Relaxed structures from a DFT study of interstitial Cu at the Σ5 (210)[001] symmetric tilt grain boundary in diamond-cubic Si

They can include metastable forms and reference structures, such as a clean host or a free molecule. Learned potentials proposed many of the starting structures, and made any amorphous part.

A periodic cell (CuSi144, charge +1), relaxed in r2SCAN:
145
Lattice="8.1664 6.0868 0 -8.1664 6.0868 0 0 0 29.2771" pbc="T T T"
Si -2.724 2.877 0.004
Si 2.721 2.877 0.006
Si -0.001 8.965 0.01
Si -0.913 4.257 0.763
Si 4.531 4.257 0.764
Si 1.81 10.345 0.763
Si -7.691 6.142 1.112
Si -2.247 6.141 1.114
Si 3.197 6.141 1.113
Si 1.749 1.855 1.867
Si -0.974 7.942 1.869
Si 4.471 7.942 1.866
Si 0.377 3.62 2.584
Si -2.346 9.707 2.585
Si 3.1 9.707 2.583
Si -3.668 5.492 2.955
Si 1.776 5.492 2.954
Si 7.22 5.492 2.953
Si -5.021 7.297 3.649
Si 0.423 7.297 3.65
Si 5.868 7.297 3.648
Si -0.985 3.031 4.368
Si -3.708 9.118 4.368
Si 1.737 9.119 4.366
Si -2.339 4.896 4.833
Si 3.104 4.896 4.832
Si 0.383 10.983 4.831
Si -6.404 6.693 5.472
Si -0.959 6.693 5.473
Si 4.485 6.693 5.47
Si 0.409 2.419 6.149
Si -2.313 8.506 6.149
Si 3.132 8.507 6.146
Si -3.691 4.286 6.669
Si 1.753 4.286 6.669
Si -0.968 10.373 6.667
Si -5.058 6.09 7.314
Si 0.388 6.091 7.314
Si 5.831 6.09 7.311
Si -0.969 1.807 7.959
Si -3.691 7.894 7.959
Si 1.755 7.896 7.956
Si -2.312 3.675 8.478
Si 3.131 3.674 8.479
Si 0.41 9.762 8.476
Si -6.403 5.487 9.155
Si -0.96 5.487 9.154
Si 4.485 5.488 9.152
Si 0.382 1.196 9.795
Si -2.339 7.285 9.795
Si 3.108 7.287 9.79
Si -3.703 3.064 10.262
Si 1.736 3.06 10.26
Si -0.984 9.149 10.257
Si -5.021 4.883 10.979
Si 0.424 4.883 10.977
Si 5.869 4.884 10.973
Si -3.668 6.687 11.673
Si 1.774 6.692 11.662
Si 7.221 6.687 11.676
Si -2.342 2.474 12.049
Si 3.098 2.471 12.043
Si 0.376 8.562 12.041
Si -0.971 4.245 12.764
Si 4.472 4.237 12.752
Si 1.751 10.323 12.763
Si -7.694 6.033 13.519
Si -2.251 6.04 13.52
Si 3.201 6.042 13.493
Si 1.817 1.825 13.869
Si -0.913 7.922 13.862
Si 4.531 7.924 13.869
Si -0.001 3.192 14.612
Si -2.721 9.306 14.613
Si 2.721 9.303 14.628
Si -1.814 1.826 15.391
Si -4.526 7.93 15.387
Si 0.904 7.931 15.387
Si -3.2 6.037 15.738
Si 2.247 6.05 15.704
Si 7.694 6.035 15.739
Si -4.484 4.242 16.493
Si 0.959 4.242 16.476
Si -1.756 10.319 16.478
Si -3.073 2.509 17.215
Si 2.355 2.453 17.222
Si -0.382 8.561 17.21
Si 3.684 6.719 17.544
Si -7.234 6.681 17.595
Si -1.775 6.688 17.574
Si -5.867 4.881 18.287
Si -0.434 4.884 18.292
Si 5.038 4.868 18.282
Cu 2.401 4.851 18.445
Si 3.757 2.982 19.038
Si -1.734 3.053 19.025
Si 0.967 9.153 18.997
Si -0.387 1.185 19.475
Si -3.059 7.215 19.497
Si 2.331 7.297 19.479
Si -4.498 5.465 20.126
Si 6.394 5.48 20.126
Si 0.9 5.511 20.18
Si -3.134 3.663 20.802
Si 2.314 3.658 20.812
Si -0.407 9.757 20.797
Si 0.954 1.794 21.315
Si -1.754 7.898 21.336
Si 3.69 7.88 21.322
Si -5.831 6.088 21.969
Si -0.418 6.095 22.035
Si 5.06 6.085 21.971
Si -1.771 4.267 22.627
Si 3.691 4.288 22.619
Si 0.963 10.372 22.612
Si -0.407 2.413 23.137
Si -3.139 8.502 23.142
Si 2.311 8.505 23.13
Si -4.492 6.689 23.815
Si 0.967 6.696 23.837
Si 6.403 6.689 23.814
Si -3.113 4.893 24.462
Si 2.341 4.891 24.46
Si -0.383 10.979 24.453
Si 0.983 3.028 24.921
Si -1.74 9.118 24.921
Si 3.701 9.113 24.919
Si -5.87 7.295 25.64
Si -0.429 7.298 25.649
Si 5.02 7.295 25.637
Si -7.225 5.49 26.333
Si -1.781 5.49 26.337
Si 3.668 5.49 26.336
Si -0.38 3.619 26.703
Si -3.101 9.705 26.706
Si 2.34 9.705 26.703
Si -1.751 1.855 27.42
Si -4.473 7.941 27.422
Si 0.97 7.943 27.428
Si -3.2 6.141 28.178
Si 2.245 6.141 28.176
Si 7.689 6.141 28.175
Si -4.533 4.256 28.521
Si 0.912 4.256 28.522
Si -1.81 10.344 28.525

A periodic cell (CuSi144, charge +1), relaxed in r2SCAN:
145
Lattice="8.1664 6.0868 0 -8.1664 6.0868 0 0 0 29.2771" pbc="T T T"
Si -2.742 2.871 0.029
Si 2.702 2.872 0.028
Si -0.02 8.958 0.028
Si -0.935 4.253 0.789
Si 4.51 4.252 0.788
Si 1.788 10.34 0.786
Si -7.713 6.137 1.134
Si -2.268 6.139 1.127
Si 3.176 6.136 1.136
Si 1.726 1.852 1.887
Si -0.996 7.938 1.888
Si 4.448 7.938 1.89
Si 0.357 3.616 2.608
Si -2.366 9.702 2.608
Si 3.078 9.703 2.605
Si -3.693 5.493 2.964
Si 1.756 5.488 2.978
Si 7.199 5.487 2.975
Si -5.045 7.296 3.67
Si 0.399 7.292 3.671
Si 5.844 7.291 3.672
Si -1.009 3.025 4.39
Si -3.728 9.113 4.392
Si 1.709 9.116 4.385
Si -2.353 4.901 4.831
Si 3.084 4.891 4.856
Si 0.355 10.98 4.856
Si -6.434 6.694 5.491
Si -0.981 6.694 5.5
Si 4.465 6.687 5.499
Si 0.387 2.424 6.176
Si -2.338 8.505 6.178
Si 3.096 8.491 6.166
Si -3.749 4.301 6.628
Si 1.737 4.282 6.696
Si -0.99 10.371 6.696
Si -5.083 6.104 7.329
Si 0.37 6.083 7.339
Si 5.792 6.073 7.353
Si -0.997 1.792 7.978
Si -3.707 7.893 7.995
Si 1.734 7.891 7.993
Si -2.398 3.694 8.443
Si 3.102 3.668 8.511
Si 0.376 9.748 8.51
Si -6.388 5.44 9.172
Si -0.98 5.509 9.186
Si 4.46 5.474 9.201
Si 0.39 1.127 9.844
Si -2.376 7.287 9.849
Si 3.091 7.28 9.826
Cu -0.89 3.14 10.192
Si -3.727 3.063 10.293
Si 1.734 3.058 10.315
Si -1.003 9.143 10.304
Si -5.036 4.884 11.037
Si 5.835 4.867 11.024
Si 0.446 4.942 11.058
Si -3.689 6.69 11.731
Si 1.8 6.742 11.741
Si 7.209 6.652 11.741
Si -2.362 2.457 12.115
Si 3.071 2.468 12.117
Si 0.348 8.571 12.101
Si 4.454 4.231 12.82
Si -0.977 4.25 12.834
Si 1.734 10.321 12.819
Si -7.705 6.027 13.59
Si -2.275 6.044 13.575
Si 3.186 6.032 13.582
Si 1.79 1.825 13.934
Si -0.93 7.921 13.923
Si 4.508 7.922 13.947
Si -0.01 3.21 14.69
Si -2.741 9.3 14.685
Si 2.698 9.308 14.69
Si -1.82 1.835 15.448
Si -4.548 7.918 15.447
Si 0.892 7.921 15.443
Si -3.214 6.034 15.797
Si 2.23 6.041 15.796
Si 7.673 6.031 15.802
Si -4.49 4.236 16.551
Si 0.959 4.238 16.551
Si -1.771 10.319 16.55
Si -3.117 2.47 17.266
Si 2.328 2.469 17.267
Si -0.395 8.557 17.267
Si -7.239 6.685 17.64
Si -1.793 6.685 17.638
Si 3.652 6.685 17.639
Si -5.886 4.879 18.334
Si -0.44 4.88 18.333
Si 5.001 4.878 18.334
Si -1.754 3.058 19.05
Si 3.688 3.057 19.052
Si 0.966 9.144 19.051
Si -0.402 1.193 19.518
Si -3.123 7.279 19.516
Si 2.321 7.28 19.516
Si -4.503 5.482 20.157
Si 0.942 5.482 20.157
Si 6.385 5.482 20.157
Si -3.15 3.669 20.831
Si 2.294 3.669 20.834
Si -0.428 9.756 20.833
Si 0.95 1.802 21.354
Si -1.772 7.888 21.352
Si 3.673 7.889 21.352
Si -5.85 6.084 21.998
Si -0.405 6.084 21.997
Si 5.038 6.084 21.997
Si -1.772 4.28 22.642
Si 3.672 4.28 22.643
Si 0.949 10.367 22.643
Si -0.429 2.412 23.163
Si -3.151 8.499 23.162
Si 2.293 8.499 23.162
Si -4.504 6.687 23.838
Si 0.941 6.686 23.838
Si 6.384 6.686 23.839
Si -3.125 4.889 24.477
Si 2.32 4.889 24.479
Si -0.402 10.976 24.479
Si 0.965 3.025 24.944
Si -1.757 9.111 24.944
Si 3.688 9.111 24.943
Si -5.888 7.29 25.661
Si -0.443 7.29 25.661
Si 5 7.29 25.662
Si -7.241 5.485 26.357
Si -1.796 5.485 26.354
Si 3.647 5.485 26.357
Si -0.398 3.613 26.727
Si -3.12 9.7 26.727
Si 2.325 9.7 26.726
Si -1.77 1.849 27.445
Si -4.493 7.936 27.443
Si 0.952 7.936 27.444
Si -3.219 6.135 28.192
Si 2.225 6.136 28.198
Si 7.669 6.135 28.197
Si -4.552 4.251 28.547
Si 0.891 4.252 28.548
Si -1.831 10.338 28.548

A periodic cell (CuSi144, charge +1), relaxed in r2SCAN:
145
Lattice="8.1664 6.0868 0 -8.1664 6.0868 0 0 0 29.2771" pbc="T T T"
Si -0.909 4.263 0.754
Si 4.535 4.263 0.752
Si 1.813 10.35 0.755
Si -7.687 6.147 1.103
Si -2.242 6.148 1.103
Si 3.202 6.148 1.101
Si 1.753 1.861 1.855
Si -0.969 7.948 1.856
Si 4.476 7.947 1.857
Si 0.382 3.626 2.573
Si -2.34 9.713 2.572
Si 3.105 9.712 2.575
Si -3.663 5.497 2.944
Si 1.781 5.498 2.942
Si 7.226 5.497 2.945
Si -5.017 7.302 3.638
Si 0.429 7.303 3.636
Si 5.873 7.302 3.639
Si -0.98 3.036 4.357
Si -3.703 9.124 4.355
Si 1.743 9.122 4.359
Si -2.333 4.901 4.821
Si 3.11 4.902 4.819
Si 0.388 10.986 4.823
Si -6.399 6.697 5.461
Si -0.954 6.699 5.459
Si 4.492 6.696 5.463
Si 0.415 2.423 6.138
Si -2.308 8.51 6.135
Si 3.139 8.508 6.14
Si -3.684 4.29 6.658
Si 1.76 4.291 6.655
Si -0.962 10.374 6.66
Si -5.053 6.092 7.302
Si 0.394 6.096 7.299
Si 5.838 6.092 7.305
Si -0.962 1.809 7.948
Si -3.688 7.899 7.943
Si 1.764 7.896 7.952
Si -2.306 3.676 8.468
Si 3.137 3.68 8.465
Si 0.416 9.76 8.471
Si -6.4 5.488 9.142
Si -0.955 5.492 9.136
Si 4.497 5.484 9.149
Si 0.389 1.2 9.784
Si -2.334 7.288 9.775
Si 3.119 7.282 9.789
Si 1.741 3.067 10.245
Si -3.697 3.065 10.253
Si -0.973 9.143 10.258
Si -5.028 4.876 10.969
Si 0.431 4.894 10.957
Si 5.881 4.878 10.974
Si -3.685 6.696 11.634
Si 1.798 6.682 11.676
Si 7.237 6.682 11.665
Si -2.345 2.449 12.038
Si 3.1 2.486 12.031
Si 0.392 8.552 12.045
Si -0.984 4.244 12.726
Si 4.502 4.217 12.764
Si 1.747 10.333 12.765
Si -2.312 6.02 13.501
Si 3.228 6.021 13.524
Si -7.694 6.051 13.524
Si 1.822 1.848 13.857
Si -0.927 7.913 13.854
Si 4.546 7.921 13.871
Si 0.001 3.213 14.636
Cu 0.001 5.71 14.632
Si 2.731 9.29 14.607
Si -2.729 9.288 14.659
Si -1.82 1.849 15.411
Si -4.544 7.917 15.396
Si 0.928 7.916 15.414
Si -3.224 6.02 15.745
Si 7.696 6.052 15.742
Si 2.313 6.023 15.766
Si -4.5 4.217 16.503
Si 0.989 4.245 16.542
Si -1.746 10.333 16.5
Si 2.349 2.448 17.229
Si -3.098 2.485 17.236
Si -0.391 8.553 17.223
Si -7.234 6.681 17.6
Si -1.794 6.68 17.592
Si 3.689 6.694 17.633
Si -5.878 4.877 18.293
Si -0.427 4.892 18.311
Si 5.031 4.874 18.298
Si -1.737 3.065 19.022
Si 3.702 3.062 19.013
Si 0.976 9.142 19.009
Si -0.384 1.198 19.482
Si -3.113 7.28 19.479
Si 2.338 7.287 19.491
Si -4.492 5.482 20.117
Si 0.96 5.489 20.131
Si 6.405 5.486 20.125
Si -3.132 3.678 20.802
Si 2.312 3.674 20.799
Si -0.411 9.758 20.796
Si 0.967 1.807 21.319
Si -1.758 7.893 21.316
Si 3.693 7.897 21.323
Si -5.832 6.089 21.962
Si -0.389 6.094 21.968
Si 5.059 6.09 21.965
Si -1.754 4.288 22.612
Si 3.69 4.287 22.609
Si 0.969 10.372 22.607
Si -0.409 2.421 23.129
Si -3.133 8.506 23.128
Si 2.315 8.508 23.132
Si -4.486 6.694 23.804
Si 0.96 6.697 23.808
Si 6.405 6.695 23.805
Si -3.104 4.9 24.448
Si 2.34 4.899 24.445
Si -0.381 10.984 24.444
Si 0.986 3.034 24.91
Si -1.736 9.12 24.908
Si 3.71 9.121 24.912
Si -5.866 7.3 25.628
Si -0.422 7.301 25.63
Si 5.023 7.3 25.629
Si -7.22 5.495 26.323
Si -1.775 5.497 26.325
Si 3.669 5.496 26.323
Si -0.376 3.624 26.694
Si -3.098 9.711 26.692
Si 2.347 9.711 26.695
Si -1.747 1.86 27.412
Si -4.47 7.947 27.41
Si 0.975 7.947 27.412
Si -3.196 6.147 28.166
Si 2.249 6.147 28.164
Si 7.693 6.146 28.165
Si -4.529 4.263 28.514
Si 0.915 4.263 28.513
Si -1.807 10.349 28.512
Si -2.719 2.883 29.273
Si 2.725 2.882 29.271
Si 0.003 8.97 29.272

A periodic cell (CuSi144, charge +1), relaxed in r2SCAN:
145
Lattice="8.1664 6.0868 0 -8.1664 6.0868 0 0 0 29.2771" pbc="T T T"
Si -2.724 2.879 0.001
Si 2.72 2.879 0.001
Si -0.002 8.967 0
Si -0.915 4.259 0.761
Si 4.529 4.259 0.761
Si 1.807 10.346 0.76
Si -7.693 6.144 1.108
Si -2.25 6.143 1.106
Si 3.195 6.144 1.109
Si 1.746 1.857 1.862
Si -0.978 7.944 1.859
Si 4.469 7.944 1.862
Si 0.376 3.622 2.58
Si -2.347 9.708 2.58
Si 3.096 9.708 2.579
Si -3.671 5.493 2.947
Si 7.218 5.494 2.949
Si 1.774 5.494 2.951
Si -5.024 7.298 3.644
Si 0.418 7.298 3.64
Si 5.865 7.299 3.645
Si -0.988 3.033 4.364
Si -3.71 9.119 4.362
Si 1.73 9.119 4.36
Si -2.345 4.896 4.825
Si 3.104 4.897 4.829
Si 0.378 10.984 4.827
Si -6.407 6.693 5.467
Si -0.968 6.696 5.461
Si 4.484 6.695 5.469
Si 0.408 2.42 6.144
Si -2.319 8.508 6.146
Si 3.122 8.503 6.141
Si -3.703 4.285 6.656
Si 1.753 4.285 6.665
Si -0.97 10.372 6.664
Si -5.065 6.09 7.311
Si 0.386 6.094 7.295
Si 5.832 6.091 7.309
Si -0.964 1.805 7.956
Si -3.699 7.895 7.956
Si 1.747 7.897 7.956
Si -2.337 3.653 8.465
Si 3.138 3.688 8.478
Si 0.403 9.764 8.478
Si -1.005 5.486 9.097
Si -6.405 5.487 9.156
Si 4.492 5.492 9.155
Si 0.38 1.198 9.801
Si -2.347 7.29 9.794
Si 3.099 7.277 9.789
Si -3.713 3.05 10.263
Si 1.746 3.059 10.263
Si -0.983 9.149 10.264
Si 0.373 4.931 10.924
Si -5.034 4.863 10.983
Si 5.871 4.886 10.979
Si -3.638 6.629 11.676
Si 1.759 6.704 11.668
Si 7.229 6.687 11.683
Si 3.171 2.431 12.029
Si -2.364 2.446 12.053
Si 0.366 8.573 12.059
Cu 1.345 3.808 12.787
Si -1.039 4.246 12.774
Si 4.495 4.233 12.775
Si 1.753 10.322 12.783
Si -7.706 6.028 13.534
Si 3.153 6.002 13.532
Si -2.249 6.064 13.566
Si 1.853 1.776 13.929
Si -0.906 7.938 13.888
Si 4.505 7.901 13.877
Si -0.025 3.208 14.697
Si -2.71 9.319 14.654
Si 2.715 9.298 14.65
Si -1.84 1.792 15.398
Si -4.504 7.943 15.44
Si 0.908 7.924 15.414
Si -3.196 6.039 15.778
Si 2.238 6.038 15.771
Si 7.704 6.031 15.764
Si -4.476 4.235 16.512
Si 0.971 4.24 16.54
Si -1.745 10.327 16.526
Si -3.097 2.476 17.23
Si 2.348 2.476 17.249
Si -0.375 8.558 17.241
Si -7.216 6.689 17.61
Si -1.776 6.69 17.617
Si 3.669 6.688 17.607
Si -5.865 4.88 18.302
Si -0.428 4.883 18.317
Si 5.023 4.886 18.306
Si -1.739 3.058 19.021
Si 3.71 3.066 19.032
Si 0.985 9.149 19.024
Si -0.381 1.197 19.488
Si -3.105 7.285 19.494
Si 2.34 7.286 19.488
Si -4.486 5.487 20.127
Si 0.961 5.489 20.134
Si 6.405 5.488 20.131
Si -3.133 3.673 20.803
Si 2.313 3.677 20.811
Si -0.409 9.762 20.806
Si 0.969 1.808 21.326
Si -1.754 7.896 21.328
Si 3.69 7.894 21.326
Si -5.831 6.09 21.969
Si -0.387 6.092 21.973
Si 5.058 6.091 21.971
Si -1.754 4.286 22.613
Si 3.691 4.288 22.619
Si 0.967 10.374 22.616
Si -0.41 2.42 23.135
Si -3.132 8.507 23.137
Si 2.311 8.506 23.136
Si -4.486 6.694 23.811
Si 0.958 6.694 23.814
Si 6.403 6.695 23.813
Si -3.106 4.897 24.45
Si 2.338 4.898 24.454
Si -0.384 10.984 24.453
Si 0.984 3.033 24.916
Si -1.738 9.12 24.918
Si 3.706 9.119 24.916
Si -5.869 7.298 25.634
Si -0.425 7.299 25.636
Si 5.019 7.299 25.635
Si -7.222 5.494 26.33
Si -1.779 5.493 26.329
Si 3.666 5.494 26.332
Si -0.379 3.622 26.7
Si -3.102 9.709 26.701
Si 2.343 9.708 26.699
Si -1.751 1.858 27.417
Si -4.474 7.944 27.417
Si 0.971 7.944 27.417
Si -3.201 6.143 28.169
Si 2.244 6.144 28.172
Si 7.688 6.144 28.171
Si -4.534 4.259 28.52
Si 0.91 4.259 28.52
Si -1.812 10.347 28.52

A periodic cell (CuSi144, charge +1), relaxed in r2SCAN:
145
Lattice="8.1664 6.0868 0 -8.1664 6.0868 0 0 0 29.2771" pbc="T T T"
Si -0.003 8.961 -0.002
Si -0.916 4.254 0.756
Si 4.529 4.254 0.755
Si 1.806 10.341 0.756
Si -7.693 6.139 1.102
Si -2.25 6.138 1.105
Si 3.195 6.138 1.104
Si 1.746 1.852 1.858
Si -0.977 7.939 1.858
Si 4.468 7.939 1.856
Si 0.375 3.616 2.575
Si -2.347 9.703 2.575
Si 3.097 9.703 2.574
Si -3.671 5.488 2.946
Si 1.774 5.489 2.944
Si 7.218 5.489 2.941
Si -5.024 7.293 3.64
Si 0.42 7.293 3.64
Si 5.866 7.294 3.635
Si -0.989 3.028 4.358
Si -3.711 9.114 4.357
Si 1.733 9.115 4.355
Si -2.344 4.891 4.824
Si 3.102 4.892 4.821
Si 0.379 10.98 4.819
Si -6.407 6.689 5.463
Si -0.963 6.688 5.463
Si 4.483 6.69 5.456
Si 0.406 2.415 6.139
Si -2.316 8.502 6.138
Si 3.13 8.501 6.133
Si -3.695 4.28 6.66
Si 1.75 4.282 6.657
Si -0.972 10.369 6.654
Si -5.062 6.086 7.304
Si 0.382 6.084 7.304
Si 5.829 6.089 7.296
Si -0.971 1.805 7.95
Si -3.694 7.889 7.948
Si 1.751 7.889 7.939
Si -2.322 3.666 8.473
Si 3.128 3.67 8.466
Si 0.412 9.758 8.459
Si -6.406 5.483 9.146
Si -0.967 5.477 9.143
Si 4.478 5.488 9.132
Si 0.382 1.195 9.786
Si -2.342 7.278 9.783
Si 3.099 7.283 9.777
Si -0.978 9.139 10.237
Si -3.712 3.055 10.261
Si 1.735 3.061 10.25
Si 5.893 4.89 10.928
Si -5.03 4.875 10.972
Si 0.403 4.869 10.974
Si 1.746 6.689 11.639
Si -3.664 6.67 11.663
Si 7.223 6.691 11.667
Si 3.109 2.461 12.023
Si 0.366 8.573 12.04
Si -2.361 2.457 12.052
Si 4.513 4.229 12.713
Si -0.982 4.223 12.77
Si 1.752 10.327 12.768
Si 3.195 6.056 13.444
Si -7.716 6.028 13.523
Si -2.259 6.027 13.513
Si 1.812 1.826 13.857
Si -0.92 7.902 13.851
Si 4.532 7.917 13.897
Si -0.015 3.218 14.646
Si -2.719 9.314 14.632
Si 2.719 9.3 14.634
Cu 2.904 4.043 14.695
Si -1.816 1.82 15.418
Si -4.562 7.878 15.426
Si 0.908 7.909 15.368
Si -3.167 6.02 15.747
Si 2.252 6.045 15.818
Si 7.693 6.031 15.754
Si -4.484 4.239 16.503
Si 0.934 4.223 16.54
Si -1.739 10.31 16.505
Si -3.099 2.483 17.233
Si -0.363 8.538 17.217
Si 2.32 2.454 17.257
Si -7.24 6.666 17.612
Si -1.779 6.685 17.607
Si 3.686 6.688 17.634
Si -5.868 4.874 18.299
Si -0.444 4.88 18.333
Si 5.034 4.868 18.297
Si -1.75 3.052 19.032
Si 3.704 3.058 19.02
Si 0.985 9.138 19.011
Si -0.392 1.188 19.492
Si -3.11 7.278 19.485
Si 2.338 7.279 19.497
Si -4.49 5.481 20.125
Si 0.959 5.483 20.138
Si 6.401 5.474 20.13
Si -3.14 3.669 20.811
Si 2.31 3.667 20.804
Si -0.408 9.75 20.798
Si 0.964 1.8 21.324
Si -1.757 7.888 21.321
Si 3.687 7.888 21.333
Si -5.834 6.084 21.967
Si -0.392 6.086 21.974
Si 5.054 6.081 21.97
Si -1.758 4.28 22.617
Si 3.686 4.279 22.615
Si 0.966 10.365 22.61
Si -0.413 2.413 23.134
Si -3.135 8.499 23.132
Si 2.308 8.5 23.139
Si -4.488 6.687 23.808
Si 0.954 6.688 23.814
Si 6.401 6.686 23.809
Si -0.385 10.976 24.447
Si -3.109 4.892 24.452
Si 2.335 4.891 24.451
Si 0.981 3.026 24.914
Si -1.74 9.113 24.913
Si 3.704 9.113 24.916
Si -5.871 7.292 25.632
Si -0.428 7.293 25.636
Si 5.018 7.292 25.632
Si -7.224 5.487 26.325
Si -1.781 5.488 26.33
Si 3.664 5.487 26.327
Si -0.382 3.616 26.697
Si -3.103 9.703 26.696
Si 2.341 9.703 26.698
Si -1.752 1.851 27.413
Si -4.475 7.939 27.414
Si 0.969 7.939 27.415
Si -3.202 6.139 28.169
Si 2.243 6.138 28.167
Si 7.688 6.138 28.166
Si -4.535 4.254 28.516
Si 0.909 4.254 28.516
Si -1.812 10.341 28.515
Si -2.725 2.874 29.273
Si 2.719 2.874 29.274
